Relaxed structures from a DFT study of an O vacancy in a stack of monoclinic HfO2(001) between Ti3AlC(001) electrodes

They can include metastable forms and reference structures, such as a clean host or a free molecule. Learned potentials proposed many of the starting structures, and made any amorphous part.

A periodic cell (Al24C16Hf60O119Ti56, net moment 3.4 μB), relaxed in HSE06:
275
Lattice="11.465 0 0 0.1213 11.555 0 -0.1703 -0.0264 27.0617" pbc="T T T"
Al 5.25 0.051 0.029
Ti 5.616 3.128 0.01
Al 8.39 8.831 0.033
Al 10.988 0.021 0.063
Ti 2.582 6.076 0.06
Al 8.274 3.108 0.233
Al 5.413 5.798 0.235
Al 2.532 8.808 0.196
Ti 1.061 1.582 1.837
Ti 6.862 10.223 1.82
Ti 3.891 1.577 1.862
Ti 1.096 4.423 1.887
Ti 9.713 7.316 1.945
C 2.446 0.124 1.991
C 8.195 0.11 2.039
Ti 6.737 1.52 2.012
Ti 9.653 1.545 2.048
Ti 3.907 4.407 2.041
Ti 6.894 7.377 1.993
C 5.416 8.771 2.013
Ti 9.702 10.2 1.987
Ti 4.035 10.255 2.015
C 5.363 3.001 2.083
C 11.094 2.994 2.058
Ti 9.725 4.484 2.127
C 2.523 5.883 2.109
C 8.266 5.891 2.098
Ti 1.055 7.279 2.061
Ti 3.986 7.312 2.138
C 11.154 8.777 2.052
Ti 1.123 10.236 2.082
Ti 6.811 4.459 2.233
Ti 8.104 0.021 4.102
Al 5.326 0.105 4.113
Al 11.059 0.132 4.093
Ti 2.524 0.225 4.077
Al 2.489 2.99 4.126
Ti 11.218 3.053 4.144
Ti 11.062 8.694 4.131
Al 2.563 8.765 4.117
Al 8.28 8.773 4.128
Ti 5.527 8.859 4.107
Ti 5.251 2.902 4.152
Al 8.244 2.977 4.154
Ti 2.43 5.764 4.172
Al 5.39 5.899 4.169
Al 11.124 5.881 4.176
Ti 8.333 5.989 4.217
Ti 1.125 10.22 6.042
Ti 9.661 1.528 6.145
C 2.463 0.108 6.165
C 8.199 0.1 6.179
C 5.379 2.981 6.217
C 11.087 2.995 6.229
Ti 6.824 4.427 6.169
Ti 3.982 7.327 6.158
C 5.423 8.774 6.179
C 11.143 8.765 6.228
Ti 9.703 10.184 6.173
Ti 4.055 10.267 6.194
Ti 6.719 1.474 6.263
Ti 1.092 1.599 6.274
Ti 3.903 4.398 6.265
Ti 9.724 4.486 6.285
C 2.53 5.886 6.268
Ti 1.053 7.28 6.278
Ti 6.876 7.359 6.307
Ti 3.907 1.548 6.377
C 8.248 5.892 6.365
Ti 9.686 7.343 6.435
Ti 6.873 10.205 6.352
Ti 1.089 4.427 6.462
Al 8.248 2.903 8.041
Al 2.555 8.88 8.006
Al 11.041 0.03 8.061
Al 5.376 5.834 8.131
Ti 5.363 8.595 8.25
Al 5.306 0.075 8.327
Ti 8.281 0.164 8.276
Al 2.598 3.06 8.289
Ti 5.358 3.102 8.306
Al 11.085 5.867 8.259
Ti 11.323 8.956 8.335
Ti 2.385 11.546 8.263
Ti 11.098 2.753 8.358
Ti 2.623 6.146 8.417
Al 8.384 8.944 8.394
Ti 8.231 5.495 8.521
O 3.54 3.218 9.932
O 2.473 0.702 10.009
O 10.405 5.85 9.985
O 8.073 0.973 10.133
O 5.707 8.268 10.124
O 0.225 2.362 10.307
O 11.285 8.592 10.258
O 5.296 11.46 10.3
O 2.548 6.722 10.435
O 7.62 4.866 10.527
Hf 6.414 6.45 10.883
Hf 1.815 8.538 10.874
Hf 4.081 1.548 10.998
Hf 10.965 4.113 10.964
Hf 7.741 2.881 11.08
Hf 8.814 10.979 11.107
Hf 0.851 0.639 11.223
Hf 3.213 4.944 11.201
Hf 10.154 7.358 11.356
Hf 5.437 9.785 11.372
O 5.826 2.514 11.546
O 8.135 7.299 11.614
O 10.401 0.097 11.731
O 1.243 4.674 11.715
O 3.503 9.423 11.681
O 9.605 3.104 12.136
O 5.099 5.373 12.083
O 7.304 10.084 12.259
O 2.74 0.764 12.422
O 0.565 7.612 12.408
O 1.258 10.162 12.46
O 3.546 3.177 12.553
O 10.417 5.581 12.587
O 5.865 7.832 12.637
O 8.117 0.888 12.657
O 9.717 8.763 12.904
O 0.484 1.676 13.02
O 7.389 3.86 13.055
O 2.882 6.072 13.114
Hf 5.42 3.542 13.439
Hf 9.971 1.237 13.516
Hf 0.888 5.832 13.547
Hf 7.73 8.196 13.492
Hf 3.1 10.47 13.497
Hf 9.087 4.55 13.882
Hf 4.546 6.856 13.917
Hf 0.022 9.183 13.897
Hf 6.865 11.497 13.91
Hf 2.242 2.228 13.959
O 5.795 1.71 14.239
O 1.311 4.011 14.337
O 8.236 6.395 14.272
O 3.604 8.643 14.292
O 10.598 11.013 14.338
O 10.01 2.888 14.839
O 5.461 5.163 14.832
O 3.117 0.513 14.947
O 0.921 7.475 14.94
O 7.795 9.816 14.864
O 8.503 0.809 15.198
O 3.914 3.107 15.173
O 10.84 5.423 15.18
O 6.283 7.736 15.197
O 1.67 10.032 15.167
O 8.077 4.259 15.71
O 10.364 8.823 15.665
O 5.867 11.188 15.736
O 1.156 1.901 15.759
O 3.568 6.57 15.795
Hf 4.785 1.419 16.125
Hf 0.246 3.734 16.13
Hf 7.157 6.057 16.125
Hf 2.59 8.345 16.142
Hf 9.491 10.667 16.116
Hf 8.544 2.441 16.528
Hf 3.984 4.729 16.55
Hf 6.321 9.366 16.548
Hf 1.642 0.1 16.577
Hf 10.893 7.054 16.551
O 6.533 2.149 16.892
O 1.979 4.465 16.914
O 4.32 9.094 16.919
O 8.886 6.715 16.963
O 11.226 11.314 16.957
O 3.54 0.399 17.542
O 10.423 2.709 17.474
O 5.88 5.032 17.505
O 1.318 7.327 17.539
O 8.215 9.647 17.513
O 8.837 0.555 17.779
O 4.269 2.851 17.774
O 11.186 5.178 17.804
O 6.627 7.489 17.804
O 2.07 9.783 17.831
O 8.17 3.495 18.348
O 1.273 1.113 18.398
O 3.63 5.701 18.43
O 10.521 8.119 18.356
O 5.955 10.37 18.391
Hf 10.725 0.83 18.742
Hf 6.169 3.154 18.729
Hf 1.618 5.453 18.765
Hf 8.516 7.782 18.774
Hf 3.963 10.076 18.781
Hf 3.015 1.819 19.183
Hf 9.89 4.183 19.164
Hf 5.36 6.473 19.195
Hf 0.783 8.759 19.205
Hf 7.695 11.089 19.174
O 6.65 1.348 19.542
O 2.018 3.588 19.514
O 4.372 8.243 19.556
O 11.366 10.587 19.618
O 9.063 6.03 19.676
O 3.9 0.142 20.149
O 10.771 2.499 20.051
O 1.676 7.083 20.143
O 6.278 4.776 20.163
O 8.585 9.41 20.155
O 9.266 0.405 20.368
O 4.705 2.733 20.352
O 0.151 5.028 20.45
O 7.036 7.351 20.413
O 2.478 9.639 20.541
O 8.799 3.851 20.952
O 11.153 8.413 21.01
O 6.645 10.799 20.995
O 1.963 1.483 21.067
O 4.37 6.174 21.054
Hf 5.546 1.011 21.342
Hf 1.016 3.307 21.339
Hf 7.93 5.658 21.443
Hf 3.411 7.942 21.437
Hf 10.296 10.281 21.396
Hf 9.236 2.046 21.724
Hf 4.863 4.324 21.802
Hf 0.232 6.641 21.832
Hf 7.111 8.997 21.835
Hf 2.479 11.232 21.918
O 2.815 3.945 22.123
O 7.287 1.639 22.242
O 5.098 8.733 22.224
O 0.52 10.899 22.369
O 11.124 2.316 22.542
O 9.734 5.973 22.516
O 2.106 6.869 22.683
O 4.247 0.036 22.783
O 6.682 4.657 22.84
O 9.068 9.233 22.769
O 9.571 0.227 22.936
O 5.042 2.454 22.907
O 7.438 7.195 22.964
O 0.568 4.729 23.118
O 2.852 9.337 23.305
O 8.862 3.142 23.582
O 11.328 7.759 23.625
O 4.433 5.328 23.658
O 6.786 10.086 23.666
O 1.948 0.715 23.845
Hf 2.5 4.884 23.931
Hf -0.06 0.819 23.954
Hf 6.976 2.541 24.112
Hf 9.31 7.371 24.08
Hf 4.81 9.797 24.111
Hf 3.772 1.586 24.342
Hf 10.379 4.203 24.27
Hf 6.123 6.206 24.44
Hf 8.657 10.676 24.383
Hf 1.616 8.138 24.504
O 5.322 8.003 24.899
O 7.625 0.81 24.979
O 2.654 3.214 25.021
O 11.158 2.536 25.091
O 8.09 6.103 25.101
O 2.233 6.389 25.2
O 5.351 2.374 25.324
O 10.582 11.224 25.302
O 9.009 8.874 25.41
O 4.306 11.447 25.41
Al 10.854 5.795 26.942
Ti 5.161 8.514 26.934
Ti 7.892 0.377 27.008
Al 2.397 3.031 26.964
Ti 10.87 3.008 26.981
Ti 7.941 5.701 27.023
Ti 11.06 8.715 27.033
Ti 2.507 11.453 26.952

A periodic cell (Al24C16Hf60O119Ti56, net moment 3.2 μB), relaxed in HSE06:
275
Lattice="11.465 0 0 0.1213 11.555 0 -0.1703 -0.0264 27.0617" pbc="T T T"
Al 5.243 0.045 0.03
Ti 5.612 3.124 0.011
Al 8.385 8.829 0.033
Al 10.98 0.019 0.063
Ti 2.577 6.075 0.057
Al 8.269 3.105 0.233
Al 5.409 5.795 0.234
Al 2.531 8.81 0.191
Ti 1.057 1.579 1.835
Ti 6.856 10.221 1.82
Ti 3.886 1.573 1.863
Ti 1.091 4.422 1.885
Ti 9.708 7.313 1.945
C 2.442 0.12 1.995
C 8.19 0.108 2.038
Ti 6.731 1.517 2.011
Ti 9.648 1.542 2.048
Ti 3.902 4.404 2.039
Ti 6.889 7.374 1.994
C 5.411 8.768 2.011
Ti 9.697 10.197 1.987
Ti 4.031 10.252 2.017
C 5.358 2.998 2.085
C 11.09 2.992 2.058
Ti 9.72 4.481 2.127
C 2.519 5.88 2.106
C 8.261 5.888 2.097
Ti 1.051 7.278 2.058
Ti 3.98 7.31 2.137
C 11.149 8.775 2.051
Ti 1.118 10.236 2.079
Ti 6.806 4.456 2.232
Ti 8.099 0.02 4.101
Al 5.32 0.103 4.114
Al 11.054 0.129 4.093
Ti 2.518 0.222 4.08
Al 2.485 2.988 4.129
Ti 11.212 3.05 4.144
Ti 11.058 8.691 4.131
Al 2.558 8.762 4.117
Al 8.275 8.77 4.127
Ti 5.52 8.857 4.106
Ti 5.246 2.901 4.156
Al 8.238 2.974 4.154
Ti 2.427 5.763 4.17
Al 5.384 5.895 4.17
Al 11.119 5.878 4.176
Ti 8.328 5.986 4.217
Ti 1.12 10.216 6.044
Ti 9.655 1.526 6.145
C 2.457 0.106 6.165
C 8.194 0.096 6.178
C 5.375 2.976 6.223
C 11.08 2.991 6.229
Ti 6.82 4.425 6.172
Ti 3.977 7.324 6.159
C 5.417 8.772 6.177
C 11.138 8.762 6.227
Ti 9.698 10.18 6.172
Ti 4.049 10.264 6.196
Ti 6.715 1.472 6.262
Ti 1.085 1.596 6.273
Ti 3.902 4.394 6.279
Ti 9.717 4.482 6.284
C 2.524 5.882 6.266
Ti 1.049 7.277 6.277
Ti 6.872 7.359 6.303
Ti 6.866 10.205 6.348
Ti 3.901 1.546 6.382
C 8.243 5.89 6.365
Ti 9.683 7.339 6.434
Ti 1.082 4.424 6.457
Al 8.239 2.897 8.041
Al 2.55 8.875 8.005
Al 11.036 0.027 8.062
Al 5.376 5.843 8.128
Ti 5.36 8.596 8.248
Al 5.301 0.073 8.323
Ti 8.277 0.159 8.273
Al 2.58 3.051 8.288
Ti 5.319 3.131 8.316
Al 11.082 5.864 8.258
Ti 11.318 8.953 8.335
Ti 2.381 11.54 8.264
Ti 11.092 2.75 8.357
Ti 2.627 6.133 8.417
Al 8.38 8.941 8.391
Ti 8.226 5.486 8.518
O 3.552 3.207 9.925
O 2.471 0.7 10.009
O 10.4 5.846 9.983
O 8.064 0.977 10.128
O 5.696 8.264 10.124
O 0.223 2.36 10.308
O 11.283 8.587 10.257
O 5.296 11.463 10.297
O 2.547 6.72 10.434
O 7.612 4.864 10.527
Hf 6.408 6.449 10.88
Hf 1.813 8.535 10.873
Hf 4.075 1.541 11.007
Hf 10.963 4.111 10.962
Hf 7.739 2.882 11.08
Hf 8.807 10.982 11.101
Hf 0.846 0.636 11.22
Hf 3.211 4.94 11.197
Hf 10.15 7.355 11.354
Hf 5.434 9.785 11.367
O 5.822 2.515 11.538
O 8.131 7.297 11.611
O 10.395 0.096 11.729
O 1.241 4.671 11.713
O 3.499 9.423 11.68
O 9.602 3.103 12.136
O 5.095 5.372 12.083
O 7.299 10.084 12.256
O 2.733 0.761 12.424
O 0.561 7.609 12.406
O 3.542 3.172 12.55
O 1.254 10.159 12.458
O 10.414 5.578 12.585
O 5.861 7.832 12.636
O 8.112 0.889 12.653
O 9.712 8.759 12.903
O 0.479 1.673 13.018
O 7.386 3.856 13.054
O 2.878 6.069 13.112
Hf 5.417 3.541 13.436
Hf 9.967 1.235 13.514
Hf 0.886 5.83 13.545
Hf 7.726 8.193 13.49
Hf 3.095 10.467 13.496
Hf 9.085 4.547 13.881
Hf 4.543 6.853 13.914
Hf 0.017 9.18 13.895
Hf 6.863 11.496 13.908
Hf 2.236 2.226 13.959
O 5.79 1.708 14.236
O 1.305 4.009 14.336
O 8.231 6.392 14.27
O 3.602 8.641 14.291
O 10.592 11.01 14.336
O 10.005 2.884 14.838
O 5.456 5.16 14.83
O 3.112 0.511 14.947
O 0.917 7.472 14.938
O 7.79 9.814 14.861
O 8.497 0.805 15.196
O 3.909 3.105 15.171
O 10.835 5.42 15.179
O 6.279 7.732 15.197
O 1.665 10.029 15.166
O 8.073 4.257 15.709
O 10.36 8.82 15.664
O 5.862 11.185 15.734
O 1.152 1.899 15.758
O 3.564 6.567 15.793
Hf 4.781 1.416 16.123
Hf 0.241 3.732 16.129
Hf 7.153 6.054 16.124
Hf 2.585 8.342 16.141
Hf 9.487 10.664 16.114
Hf 8.539 2.439 16.526
Hf 3.979 4.727 16.548
Hf 10.889 7.051 16.549
Hf 6.316 9.363 16.546
Hf 1.637 0.097 16.576
O 6.528 2.147 16.89
O 1.974 4.463 16.912
O 4.315 9.091 16.918
O 8.881 6.713 16.961
O 11.222 11.311 16.955
O 3.535 0.396 17.541
O 10.419 2.706 17.472
O 5.875 5.029 17.503
O 1.314 7.324 17.537
O 8.21 9.644 17.51
O 8.833 0.552 17.777
O 4.264 2.848 17.772
O 11.181 5.175 17.803
O 6.622 7.486 17.803
O 2.065 9.78 17.83
O 8.165 3.492 18.346
O 1.269 1.109 18.397
O 3.625 5.698 18.428
O 10.517 8.116 18.355
O 5.95 10.366 18.39
Hf 10.721 0.827 18.741
Hf 6.164 3.15 18.728
Hf 1.614 5.45 18.764
Hf 8.511 7.779 18.773
Hf 3.958 10.072 18.78
Hf 3.01 1.816 19.182
Hf 9.885 4.18 19.163
Hf 5.356 6.47 19.194
Hf 0.778 8.756 19.204
Hf 7.69 11.087 19.173
O 6.645 1.345 19.541
O 2.012 3.584 19.512
O 4.367 8.24 19.554
O 11.362 10.584 19.617
O 9.057 6.027 19.674
O 10.767 2.496 20.049
O 3.896 0.139 20.148
O 1.671 7.08 20.141
O 6.272 4.773 20.162
O 8.58 9.407 20.153
O 9.262 0.402 20.367
O 4.7 2.73 20.351
O 0.146 5.025 20.448
O 7.031 7.348 20.412
O 2.473 9.636 20.54
O 8.795 3.848 20.951
O 11.148 8.41 21.009
O 6.64 10.796 20.994
O 1.959 1.479 21.066
O 4.365 6.171 21.053
Hf 5.541 1.008 21.342
Hf 1.01 3.304 21.337
Hf 7.925 5.655 21.442
Hf 3.406 7.938 21.436
Hf 10.292 10.278 21.395
Hf 9.232 2.043 21.724
Hf 4.858 4.32 21.801
Hf 0.226 6.638 21.831
Hf 7.107 8.993 21.834
Hf 2.474 11.229 21.917
O 2.809 3.943 22.119
O 7.282 1.636 22.241
O 5.094 8.729 22.222
O 0.515 10.896 22.369
O 11.121 2.309 22.54
O 9.728 5.973 22.512
O 2.101 6.865 22.681
O 4.241 0.033 22.782
O 6.678 4.653 22.838
O 9.063 9.23 22.768
O 9.566 0.224 22.936
O 5.036 2.451 22.907
O 7.433 7.192 22.963
O 0.56 4.724 23.117
O 2.847 9.333 23.305
O 8.858 3.139 23.581
O 11.322 7.755 23.623
O 4.428 5.325 23.657
O 6.781 10.083 23.663
O 1.943 0.711 23.844
Hf 2.494 4.88 23.928
Hf -0.065 0.816 23.956
Hf 6.972 2.539 24.11
Hf 9.306 7.368 24.079
Hf 4.806 9.792 24.109
Hf 3.767 1.581 24.347
Hf 10.372 4.203 24.272
Hf 6.12 6.201 24.439
Hf 8.651 10.673 24.382
Hf 1.612 8.133 24.503
O 5.32 7.999 24.898
O 7.618 0.807 24.978
O 2.65 3.213 25.02
O 11.152 2.535 25.089
O 8.089 6.092 25.096
O 2.225 6.383 25.198
O 5.347 2.377 25.323
O 10.574 11.223 25.303
O 8.999 8.87 25.408
O 4.312 11.441 25.407
Al 10.85 5.793 26.943
Ti 5.158 8.509 26.933
Ti 2.494 11.471 26.944
Ti 7.887 0.374 27.007
Al 2.393 3.025 26.962
Ti 10.866 3.005 26.98
Ti 7.937 5.697 27.022
Ti 11.057 8.713 27.033
